Relaxed structures from a DFT study of these cases:
- an O vacancy with added N near the interface of amorphous Al2O3 on amorphous InGaZn4O7
- an O vacancy near the interface of amorphous Al2O3 on amorphous InGaZn4O7

They can include metastable forms and reference structures, such as a clean host or a free molecule. Learned potentials proposed many of the starting structures, and made any amorphous part.

A periodic cell (Al52Ga11In11NO154Zn44, charge +3, net moment 2 μB), relaxed in r2SCAN:
273
Lattice="11 0 0 0 11 0 0 0 25.5228" pbc="T T T"
Al 3.602 1.353 0.027
Zn 3.518 4.386 0.057
Zn 0.538 1.345 0.207
O 5.489 3.935 0.196
O 8.53 7.758 0.162
Al 10.653 4.585 0.356
Zn 2.214 6.975 0.389
Zn 10.484 7.912 0.435
Zn 5.07 8.651 0.361
Ga 6.626 0.503 0.499
O 6.966 9.725 0.569
In 7.529 5.83 0.674
O 3.186 8.841 0.781
Zn 8.598 2.321 1.417
O 2.967 5.602 1.447
O 5.993 7.213 1.438
O 3.925 1.887 1.69
O 10.409 1.57 1.842
O 6.853 1.367 2.113
O 7.743 3.996 2.08
O 0.863 7.605 2.103
In 7.733 8.473 2.116
O 10.831 4.479 2.157
In 5.69 3.2 2.272
Zn 4.45 6.509 2.376
Zn 1.341 5.701 2.598
O 8.694 6.631 2.595
Zn 2.362 8.887 2.617
Zn 10.683 10.903 2.774
Ga 3.041 0.964 3.033
O 9.531 9.364 2.985
O 1.66 10.68 3.035
Zn 0.322 2.782 3.178
O 4.863 4.878 3.345
Zn 10.47 7.665 3.519
In 8.943 4.825 3.637
O 3.792 7.901 3.633
O 6.956 9.598 3.688
Zn 6.32 0.61 3.831
O 2.151 2.42 3.838
O 4.389 10.981 3.818
O 5.491 2.484 4.386
Zn 5.257 8.947 4.422
O 1.949 5.471 4.472
Ga 8.67 10.001 4.636
O 10.194 3.365 4.737
In 3.421 3.855 4.666
O 10.3 0.162 4.809
Zn 5.742 5.763 4.843
O 0.953 8.386 4.862
O 9.955 6.324 5.071
Zn 2.63 7.301 5.104
Zn 1.094 10.344 5.069
O 7.563 5.013 5.28
O 7.696 0.452 5.374
O 6.355 7.386 5.617
Zn 4.293 0.559 5.67
In 0.376 4.828 5.767
Zn 9.44 1.576 5.912
Ga 8.14 6.847 5.937
O 8.916 8.655 5.885
O 4.67 4.631 6.108
O 2.44 0.218 6.183
In 6.462 3.236 6.157
O 5.031 9.759 6.191
In 10.785 7.96 6.595
O 1.842 3.578 6.675
Zn 1.525 1.665 6.949
O 3.334 7.699 6.88
Zn 6.631 10.793 6.88
O 5.405 1.45 7.027
O 8.212 2.471 7.164
Zn 5.366 8.168 7.266
Zn 2.849 9.598 7.393
O 0.605 6.162 7.455
O 10.722 1.485 7.571
O 0.869 9.355 7.619
O 8.727 6.819 7.766
Zn 4.717 5.13 7.966
O 6.3 4.048 8.221
Zn 2.343 6.816 8.272
O 6.663 9.524 8.363
Ga 2.01 3.821 8.528
Zn 4.256 1.176 8.559
Zn 9.769 2.86 8.578
O 5.642 6.749 8.556
Zn 0.095 10.827 8.555
Zn 7.044 2.352 8.787
O 2.606 2.112 8.918
Zn 7.354 5.583 8.887
O 3.873 10.284 8.94
Zn 10.305 5.713 8.968
O 3.169 5.094 9.129
In 8.279 8.451 9.103
O 8.859 4.445 9.405
O 0.452 3.975 9.468
O 9.494 10.084 9.538
O 5.725 1.405 9.902
O 2.507 7.585 9.983
Zn 5.643 10.194 10.047
O 8.61 2.006 10.096
O 1.153 10.935 10.21
O 10.528 7.069 10.33
O 7.563 7.016 10.438
Zn 5.551 7.267 10.434
Ga 8.556 0.284 10.7
In 2.834 9.578 10.687
In 2.139 1.658 10.948
Ga 1.164 7.175 11.147
Ga 8.497 3.643 11.156
Zn 3.513 5.173 11.15
Zn 10.739 9.776 11.163
O 7.187 10.248 11.212
O 4.763 8.821 11.275
Ga 5.471 2.46 11.369
O 6.683 3.87 11.382
Zn 0.45 4.351 11.431
O 3.787 3.244 11.627
Zn 9.031 6.878 11.748
O 3.464 0.314 11.812
O 9.658 4.884 11.949
O 4.997 6.115 11.977
O 1.199 8.808 11.991
O 9.76 0.206 12.091
O 0.705 2.559 12.163
O 1.751 5.679 12.159
O 9.354 8.615 12.58
Zn 6.556 5.288 12.792
Zn 7.684 9.524 12.944
Ga 10.199 1.71 12.953
O 8.582 2.615 12.968
Zn 4.622 7.792 12.996
O 5.693 1.534 13.053
Al 4.122 0.591 13.402
Zn 10.981 8.79 13.595
Zn 4.203 3.465 13.694
O 8.068 6.156 13.717
Zn 9.814 5.277 13.882
O 2.889 7.554 13.9
O 6.325 8.31 14.034
Ga 7.126 2.297 14.076
Al 1.802 6.057 14.126
O 3.235 1.861 14.176
Zn 1.503 2.658 14.221
O 0.174 6.96 14.246
O 6.191 3.942 14.281
O 4.188 10.039 14.329
O 0.522 4.439 14.403
O 10.984 1.458 14.546
O 7.184 10.658 14.54
N 3.401 5.012 14.582
O 1.214 9.832 14.719
Al 2.773 8.994 14.898
Al 7.501 7.289 14.989
Al 5.773 9.729 15.179
Al 0.293 0.084 15.557
O 7.832 1.883 15.805
O 3.995 5.275 15.804
O 8.988 7.848 15.91
O 9.656 10.46 15.917
Al 8.057 0.164 15.962
Al 6.053 4.56 15.976
Al 10.887 7.021 16.004
O 6.49 6.297 16.059
O 1.879 3.186 16.212
Al 0.499 4.45 16.237
O 1.507 6.029 16.23
O 5.384 0.059 16.533
O 5.056 3.077 16.463
O 10.01 5.564 16.47
O 3.056 8.392 16.519
O 6.391 8.793 16.604
Al 3.423 3.434 16.948
O 7.574 4.153 16.9
Al 9.627 9.081 17.013
O 0.878 0.553 17.069
O 0.262 8.399 17.056
O 10.711 3.284 17.329
Al 3.11 6.285 17.339
Al 5.117 1.532 17.439
Al 1.149 2.152 17.528
Al 7.915 2.531 17.514
Al 8.639 5.373 17.568
Al 6.231 7.32 17.657
O 7.695 10.94 17.715
Al 1.891 8.707 17.822
O 3.37 1.748 17.851
Al 6.085 10.083 17.912
O 3.025 4.613 18.136
O 4.838 6.379 18.225
O 6.401 2.317 18.449
O 7.66 6.566 18.441
O 2.305 7.203 18.616
O 9.117 1.908 18.686
O 9.451 9.494 18.702
O 2.216 10.106 18.815
O 5.738 8.729 18.978
O 5.061 0.261 19.141
Al 10.351 3.232 19.135
O 9.137 4.593 19.109
Al 9.013 0.199 19.214
Al 3.217 0.516 19.195
O 1.269 2.771 19.19
Al 2.498 4.098 19.786
Al 5.813 3.147 19.869
Al 5.08 5.959 19.969
O 6.411 4.772 20.056
O 1.017 5.287 20.052
Al 8.099 5.671 20.137
O 0.683 8.448 20.139
Al 9.961 8.554 20.074
O 4.018 3.049 20.197
O 10.668 0.297 20.273
Al 1.912 6.974 20.328
O 9.208 7.066 20.403
Al 1.181 10.171 20.431
O 7.777 10.937 20.502
O 3.509 5.555 20.635
Al 4.923 8.651 20.554
Al 6.094 0.37 20.738
O 2.459 0.437 20.798
O 10.437 3.088 20.964
O 3.217 8.344 20.973
O 5.764 7.168 21.114
O 5.983 2.058 21.235
Al 0.456 4.44 21.469
O 9.475 9.225 21.637
O 5.269 10.045 21.553
Al 10.723 1.476 21.676
Al 4.346 2.583 21.933
O 2.107 3.821 21.963
O 8.36 5.565 21.997
O 1.766 6.634 22.132
Al 8.985 7.323 22.168
Al 8.381 10.527 22.226
O 0.927 10.088 22.362
O 9.211 1.162 22.529
Al 3.244 5.344 22.514
Al 2.333 0.324 22.59
O 3.963 1.121 22.803
O 4.682 4.084 22.837
Al 2.918 8.072 22.751
O 1.063 1.65 22.916
O 6.833 0.291 23.026
O 10.719 4.841 23.017
O 7.581 7.956 22.966
O 4.169 6.831 23.133
Al 5.931 7.223 23.051
O 10.398 7.512 23.252
O 7.502 3.396 23.409
Al 8.883 4.617 23.365
Al 10.588 9.329 23.383
Al 5.065 10.568 23.36
O 3.236 9.836 23.473
Al 7.866 1.673 23.559
Al 0.772 6.372 23.676
Al 1.618 3.274 23.764
O 8.944 9.954 23.894
Al 6.004 4.241 24.029
O 2.237 5.079 24.072
O 5.713 8.874 24.059
O 6.519 5.9 24.186
O 1.905 7.857 24.233
Al 7.67 8.896 24.532
O 3.016 2.742 24.726
Al 2.1 9.572 25.011
O 5.029 0.411 25.084
O 0.384 3.171 25.116
O 0.276 9.54 25.096
O 9.032 4.738 25.152
O 7.999 1.49 25.284
O 0.31 6.157 25.443
O 2.153 0.329 25.49

A periodic cell (Al52Ga11In11NO154Zn44, charge +2, net moment 1 μB), relaxed in r2SCAN:
273
Lattice="11 0 0 0 11 0 0 0 25.5228" pbc="T T T"
Al 3.597 1.354 0.025
Zn 3.514 4.385 0.063
Zn 0.532 1.343 0.228
O 5.487 3.932 0.194
O 8.526 7.755 0.153
Al 10.648 4.58 0.352
Zn 2.192 6.993 0.413
Zn 5.061 8.648 0.364
Ga 6.617 0.498 0.506
Zn 10.474 7.91 0.454
O 6.96 9.721 0.563
In 7.527 5.819 0.685
O 3.178 8.852 0.783
Zn 8.592 2.305 1.431
O 2.959 5.603 1.439
O 5.981 7.204 1.417
O 3.914 1.889 1.683
O 10.402 1.56 1.848
O 6.844 1.361 2.116
O 7.737 3.978 2.082
O 10.828 4.471 2.146
O 0.859 7.6 2.088
In 7.722 8.459 2.116
In 5.679 3.193 2.285
Zn 4.442 6.513 2.377
Zn 1.335 5.688 2.599
O 8.673 6.603 2.563
Zn 2.352 8.897 2.637
Zn 10.688 10.896 2.808
Ga 3.037 0.961 3.04
O 9.522 9.354 2.972
O 1.655 10.685 3.033
Zn 0.327 2.779 3.177
O 4.861 4.882 3.333
Zn 10.476 7.676 3.526
In 8.941 4.816 3.638
O 3.781 7.901 3.622
O 6.941 9.567 3.675
Zn 6.315 0.601 3.836
O 2.154 2.43 3.823
O 4.395 10.977 3.791
O 5.457 2.498 4.398
Zn 5.234 8.961 4.44
O 1.945 5.454 4.459
Ga 8.646 9.994 4.632
O 10.201 3.366 4.723
In 3.434 3.845 4.678
O 10.287 0.146 4.814
Zn 5.745 5.76 4.833
O 0.943 8.376 4.833
O 9.957 6.314 5.046
Zn 2.619 7.281 5.09
Zn 1.067 10.328 5.15
O 7.566 5.006 5.277
O 7.664 0.434 5.354
O 6.367 7.385 5.588
Zn 4.31 0.582 5.651
In 0.377 4.823 5.764
Zn 9.438 1.575 5.907
Ga 8.142 6.842 5.928
O 8.925 8.641 5.866
O 4.668 4.659 6.107
O 2.458 0.257 6.157
In 6.462 3.243 6.183
O 4.983 9.759 6.21
In 10.791 7.953 6.589
O 1.851 3.587 6.677
O 3.298 7.669 6.85
Zn 6.612 10.789 6.877
O 5.411 1.462 7.028
Zn 1.533 1.67 6.959
O 8.226 2.474 7.153
Zn 5.374 8.128 7.239
Zn 2.936 9.601 7.333
O 0.594 6.159 7.451
O 0.885 9.423 7.499
O 10.739 1.49 7.583
O 8.739 6.818 7.754
Zn 4.725 5.153 7.973
O 6.279 4.035 8.233
Zn 2.352 6.816 8.264
O 6.715 9.592 8.382
Zn 9.742 2.857 8.55
Ga 2.014 3.829 8.53
Zn 0.108 10.822 8.544
Zn 4.261 1.178 8.551
O 5.645 6.768 8.579
Zn 7.037 2.339 8.779
O 2.617 2.124 8.925
Zn 7.345 5.58 8.876
O 3.874 10.294 8.936
Zn 10.301 5.708 8.966
O 3.167 5.102 9.139
In 8.273 8.453 9.08
O 8.86 4.444 9.404
O 0.46 3.98 9.473
O 9.521 10.064 9.553
O 5.718 1.397 9.91
O 2.499 7.601 9.969
Zn 5.666 10.204 10.037
O 8.617 2 10.099
O 1.165 10.929 10.201
O 10.546 7.06 10.332
O 7.582 7.034 10.448
Zn 5.574 7.288 10.439
Ga 8.571 0.275 10.698
In 2.854 9.586 10.675
In 2.136 1.657 10.938
Ga 8.506 3.643 11.14
Zn 3.536 5.175 11.138
Ga 1.179 7.177 11.147
Zn 10.762 9.775 11.159
O 7.187 10.287 11.249
O 4.768 8.833 11.288
Ga 5.479 2.455 11.367
O 6.695 3.86 11.401
Zn 0.457 4.357 11.421
O 3.799 3.248 11.638
Zn 9.05 6.888 11.736
O 3.444 0.321 11.833
O 9.664 4.883 11.948
O 5.005 6.115 11.988
O 1.212 8.807 12
O 9.786 0.204 12.091
O 0.718 2.566 12.172
O 1.762 5.682 12.165
O 9.358 8.605 12.609
Zn 6.566 5.29 12.787
Zn 7.689 9.523 12.944
Ga 10.207 1.711 12.952
O 8.595 2.617 12.98
Zn 4.624 7.797 12.986
O 5.693 1.536 13.063
Al 4.122 0.598 13.412
Zn 10.991 8.792 13.594
Zn 4.207 3.473 13.68
O 8.071 6.142 13.734
Zn 9.818 5.272 13.873
O 2.898 7.553 13.911
O 6.328 8.308 14.045
Ga 7.131 2.3 14.071
Al 1.807 6.059 14.113
O 3.247 1.869 14.201
Zn 1.511 2.66 14.213
O 6.195 3.942 14.286
O 0.184 6.962 14.256
O 4.19 10.044 14.341
O 0.524 4.441 14.409
O 10.992 1.46 14.549
N 3.398 5.011 14.586
O 7.189 10.655 14.553
O 1.219 9.831 14.732
Al 2.779 8.994 14.902
Al 7.505 7.284 14.988
Al 5.778 9.727 15.18
Al 0.298 0.088 15.561
O 7.833 1.886 15.811
O 3.988 5.264 15.815
O 8.984 7.847 15.921
O 9.661 10.465 15.927
Al 8.061 0.167 15.967
Al 6.061 4.56 15.975
Al 10.895 7.019 16.01
O 6.491 6.298 16.067
O 1.882 3.192 16.215
Al 0.5 4.45 16.238
O 1.508 6.027 16.248
O 5.381 0.063 16.542
O 5.063 3.081 16.474
O 10.014 5.567 16.482
O 3.057 8.39 16.525
O 6.383 8.797 16.615
Al 3.429 3.453 16.937
O 7.576 4.155 16.907
Al 9.629 9.081 17.014
O 0.881 0.557 17.076
O 0.263 8.399 17.063
O 10.716 3.282 17.332
Al 3.104 6.287 17.344
Al 5.112 1.536 17.441
Al 1.162 2.156 17.53
Al 7.913 2.531 17.516
Al 8.64 5.377 17.571
Al 6.229 7.321 17.659
O 7.695 10.94 17.721
Al 1.892 8.708 17.826
O 3.366 1.752 17.854
Al 6.082 10.087 17.917
O 3.028 4.614 18.144
O 4.835 6.384 18.23
O 7.657 6.565 18.448
O 6.401 2.314 18.455
O 2.306 7.206 18.623
O 9.115 1.909 18.688
O 9.449 9.493 18.703
O 2.215 10.107 18.819
O 5.739 8.733 18.985
Al 10.351 3.23 19.133
O 9.137 4.593 19.112
Al 9.008 0.198 19.213
O 5.057 0.263 19.15
Al 3.215 0.52 19.199
O 1.269 2.771 19.196
Al 2.496 4.097 19.792
Al 5.811 3.145 19.872
Al 5.077 5.958 19.971
O 6.408 4.77 20.056
O 1.014 5.29 20.053
Al 8.097 5.67 20.138
O 0.682 8.45 20.143
Al 9.96 8.554 20.076
O 4.016 3.046 20.2
O 10.664 0.296 20.273
Al 1.91 6.975 20.333
O 9.21 7.064 20.403
Al 1.178 10.173 20.434
O 7.774 10.937 20.504
O 3.507 5.553 20.638
Al 4.921 8.649 20.558
Al 6.092 0.369 20.747
O 2.455 0.437 20.801
O 10.432 3.087 20.963
O 3.216 8.341 20.977
O 5.762 7.166 21.115
O 5.982 2.058 21.239
Al 0.451 4.439 21.469
O 9.47 9.225 21.635
O 5.266 10.042 21.556
Al 10.72 1.476 21.676
Al 4.344 2.582 21.936
O 2.104 3.82 21.956
O 8.355 5.565 21.995
O 1.764 6.633 22.134
Al 8.982 7.324 22.168
Al 8.378 10.526 22.227
O 0.919 10.091 22.364
O 9.208 1.161 22.53
Al 3.241 5.341 22.516
Al 2.328 0.324 22.596
O 3.961 1.117 22.8
O 4.68 4.083 22.835
Al 2.918 8.068 22.756
O 1.06 1.654 22.909
O 6.829 0.289 23.021
O 10.711 4.84 23.014
O 7.577 7.959 22.962
O 4.168 6.826 23.134
Al 5.93 7.219 23.054
O 10.398 7.511 23.245
O 7.497 3.392 23.405
Al 8.875 4.618 23.366
Al 10.585 9.326 23.389
Al 5.06 10.562 23.364
O 3.232 9.832 23.47
Al 7.862 1.67 23.564
Al 0.77 6.371 23.68
Al 1.615 3.272 23.764
O 8.94 9.953 23.892
Al 6 4.239 24.032
O 2.229 5.073 24.067
O 5.705 8.869 24.057
O 6.525 5.895 24.178
O 1.904 7.853 24.235
Al 7.666 8.893 24.535
O 3.019 2.744 24.716
Al 2.095 9.571 25.012
O 5.024 0.409 25.08
O 0.381 3.165 25.114
O 9.026 4.731 25.149
O 0.271 9.533 25.096
O 7.99 1.485 25.286
O 0.299 6.154 25.437
O 2.145 0.335 25.462

A periodic cell (Al52Ga11In11NO154Zn44, net moment 1 μB), relaxed in r2SCAN:
273
Lattice="11 0 0 0 11 0 0 0 25.5228" pbc="T T T"
Al 3.607 1.349 0.025
Zn 3.547 4.395 0.048
Zn 0.543 1.334 0.228
O 5.504 3.904 0.158
O 8.531 7.731 0.155
Al 10.662 4.569 0.354
Zn 2.197 6.983 0.414
Zn 5.062 8.62 0.387
Ga 6.622 0.483 0.517
Zn 10.479 7.879 0.462
O 6.978 9.711 0.585
In 7.529 5.79 0.67
O 3.18 8.844 0.79
Zn 8.601 2.287 1.431
O 2.971 5.593 1.436
O 5.985 7.184 1.424
O 3.932 1.862 1.683
O 10.404 1.536 1.834
O 6.854 1.355 2.117
O 7.733 3.964 2.058
O 10.836 4.457 2.141
O 0.864 7.579 2.08
In 7.73 8.43 2.131
In 5.674 3.18 2.281
Zn 4.445 6.498 2.392
O 8.676 6.573 2.541
Zn 1.347 5.666 2.606
Zn 2.346 8.882 2.655
Zn 10.711 10.88 2.82
Ga 3.042 0.943 3.046
O 9.531 9.335 2.977
O 1.666 10.673 3.013
Zn 0.328 2.759 3.174
O 4.861 4.86 3.334
Zn 10.493 7.663 3.53
In 8.942 4.796 3.627
O 3.785 7.89 3.627
O 6.951 9.558 3.677
Zn 6.332 0.588 3.834
O 2.157 2.421 3.806
O 4.412 10.956 3.778
O 5.448 2.473 4.408
Zn 5.225 8.978 4.435
O 1.939 5.449 4.468
Ga 8.658 9.99 4.635
O 10.191 3.343 4.713
In 3.421 3.835 4.701
O 10.294 0.14 4.811
Zn 5.744 5.762 4.826
O 0.954 8.372 4.823
O 9.95 6.318 5.037
Zn 2.618 7.268 5.099
Zn 1.05 10.321 5.237
O 7.674 0.433 5.347
O 7.564 5.003 5.261
Zn 4.342 0.628 5.63
O 6.374 7.39 5.572
In 0.364 4.811 5.782
Zn 9.453 1.595 5.883
Ga 8.149 6.841 5.911
O 8.926 8.651 5.888
O 2.496 0.296 6.139
O 4.68 4.667 6.106
In 6.472 3.253 6.173
O 4.991 9.779 6.211
In 10.802 7.952 6.588
O 1.884 3.602 6.682
O 3.302 7.692 6.852
Zn 6.625 10.802 6.878
O 5.434 1.473 7.048
Zn 1.552 1.684 6.971
O 8.229 2.471 7.138
Zn 5.38 8.132 7.218
Zn 2.972 9.634 7.312
O 0.88 9.507 7.401
O 0.61 6.179 7.465
O 10.751 1.505 7.578
O 8.735 6.804 7.737
Zn 4.731 5.147 7.976
O 6.288 4.038 8.231
Zn 2.376 6.822 8.271
O 6.726 9.617 8.39
Zn 9.737 2.875 8.518
Ga 2.027 3.848 8.542
Zn 4.258 1.185 8.551
O 5.647 6.775 8.558
Zn 0.107 10.834 8.551
Zn 7.027 2.326 8.756
O 2.615 2.132 8.926
Zn 7.355 5.592 8.852
O 3.869 10.306 8.942
Zn 10.323 5.711 8.978
In 8.297 8.461 9.03
O 3.184 5.119 9.155
O 8.87 4.453 9.374
O 0.486 4.001 9.504
O 9.528 10.069 9.559
O 5.714 1.4 9.915
O 2.485 7.625 9.971
Zn 5.683 10.221 10.042
O 8.61 2.013 10.07
O 1.161 10.925 10.209
O 10.546 7.088 10.331
O 7.585 7.067 10.418
Zn 5.578 7.303 10.412
Ga 8.57 0.293 10.681
In 2.857 9.598 10.688
In 2.117 1.672 10.935
Ga 8.5 3.657 11.11
Zn 3.528 5.195 11.174
Ga 1.176 7.184 11.159
Zn 10.756 9.787 11.204
O 4.782 8.858 11.265
O 7.184 10.338 11.284
Ga 5.478 2.479 11.355
O 6.687 3.887 11.369
Zn 0.466 4.383 11.454
O 3.791 3.255 11.614
Zn 9.03 6.934 11.717
O 3.423 0.34 11.85
O 9.651 4.911 11.895
O 5.017 6.154 11.97
O 1.21 8.808 12.025
O 9.777 0.237 12.073
O 0.699 2.575 12.18
O 1.778 5.711 12.205
O 9.378 8.626 12.643
Zn 6.554 5.298 12.774
O 8.551 2.62 12.946
Ga 10.168 1.739 12.965
Zn 4.728 7.852 12.979
Zn 7.73 9.596 12.976
O 5.651 1.615 13.091
Al 4.092 0.66 13.422
Zn 4.246 3.494 13.649
Zn 0.015 8.705 13.64
O 8.053 6.204 13.672
Zn 9.773 5.321 13.813
O 3.009 7.678 13.895
Ga 7.128 2.343 14.104
O 6.353 8.378 14.066
O 3.179 1.904 14.213
Zn 1.434 2.638 14.191
Al 2.021 6.213 14.18
O 6.225 4 14.297
O 0.229 6.844 14.255
O 4.213 10.136 14.368
O 10.965 1.357 14.527
O 0.073 4.125 14.487
N 3.299 4.867 14.613
O 7.195 10.717 14.567
O 1.221 9.791 14.764
Al 2.834 9.076 14.931
Al 7.532 7.318 14.968
Al 5.788 9.803 15.217
Al 0.26 0.031 15.579
O 4.211 5.584 15.688
O 7.811 1.904 15.814
O 8.993 7.772 15.93
O 9.632 10.406 15.949
Al 8.06 0.188 16.01
Al 5.977 4.684 15.971
O 1.774 6.254 16.089
O 6.567 6.392 16.1
Al 0.109 6.893 16.059
Al 10.968 3.962 16.212
O 1.607 3.139 16.314
O 4.779 3.231 16.345
Al 3.167 4.034 16.298
O 5.379 0.165 16.58
O 3.149 8.534 16.57
O 6.382 8.898 16.647
O 10.194 5.533 16.713
O 7.497 4.231 16.914
Al 9.634 8.997 17.015
O 0.851 0.487 17.093
O 0.287 8.363 17.063
O 9.943 3.023 17.234
Al 4.961 1.738 17.251
Al 3.236 6.473 17.278
Al 8.053 2.619 17.499
Al 1.61 1.901 17.609
Al 8.644 5.381 17.606
Al 6.305 7.401 17.68
Al 1.895 8.74 17.818
O 7.725 10.938 17.756
O 3.015 4.717 17.909
O 3.316 1.504 17.953
Al 6.076 10.189 17.981
O 4.896 6.449 18.224
O 6.304 2.355 18.281
O 7.697 6.59 18.493
O 2.346 7.246 18.603
O 9.459 9.441 18.714
O 2.214 10.068 18.886
O 8.884 1.882 18.998
O 1.122 2.915 18.96
O 5.817 8.745 19.004
Al 10.233 3.099 19.118
Al 8.938 0.138 19.245
O 9.131 4.575 19.157
O 5.124 0.156 19.329
Al 3.355 0.34 19.31
Al 2.51 4.194 19.522
Al 5.777 3.113 19.76
Al 5.122 5.955 19.944
O 6.412 4.736 20.03
O 1.089 5.293 20.046
O 3.962 3.1 20.087
Al 9.983 8.522 20.095
Al 8.099 5.653 20.162
O 0.702 8.418 20.184
O 10.68 0.255 20.291
Al 1.973 6.978 20.317
O 9.236 7.036 20.441
Al 1.179 10.148 20.469
O 3.526 5.579 20.57
Al 4.984 8.641 20.564
O 7.76 10.819 20.565
O 2.456 0.427 20.834
Al 6.118 0.354 20.907
O 10.516 3.033 20.947
O 3.262 8.343 20.974
O 5.807 7.14 21.115
O 5.912 2.083 21.18
Al 0.547 4.375 21.427
O 5.279 9.976 21.648
Al 10.731 1.436 21.688
O 9.52 9.197 21.672
Al 4.244 2.629 21.853
O 2.18 3.765 22.006
O 8.355 5.551 22.023
O 1.808 6.625 22.125
Al 9.001 7.296 22.192
Al 8.399 10.482 22.247
O 0.941 10.072 22.399
O 9.219 1.132 22.539
Al 3.267 5.335 22.488
Al 2.337 0.326 22.63
Al 2.944 8.065 22.75
O 3.961 1.145 22.784
O 4.696 4.094 22.791
O 1.057 1.635 22.934
O 6.817 0.317 22.973
O 10.767 4.804 22.966
O 7.594 7.957 22.967
O 4.192 6.826 23.117
Al 5.951 7.209 23.051
Al 8.932 4.579 23.345
O 10.416 7.478 23.268
O 7.528 3.379 23.387
Al 10.595 9.298 23.401
Al 5.05 10.542 23.394
O 3.25 9.829 23.488
Al 7.873 1.661 23.557
Al 0.806 6.347 23.668
Al 1.632 3.271 23.774
O 8.937 9.938 23.915
Al 6.015 4.223 23.99
O 2.26 5.082 24.067
O 5.73 8.853 24.093
O 6.52 5.884 24.178
O 1.926 7.846 24.229
Al 7.667 8.87 24.557
O 3.026 2.744 24.736
Al 2.099 9.556 25.017
O 5.033 0.398 25.08
O 0.393 3.159 25.113
O 9.053 4.72 25.124
O 0.277 9.508 25.106
O 7.985 1.467 25.277
O 2.155 0.327 25.436
O 0.32 6.134 25.426
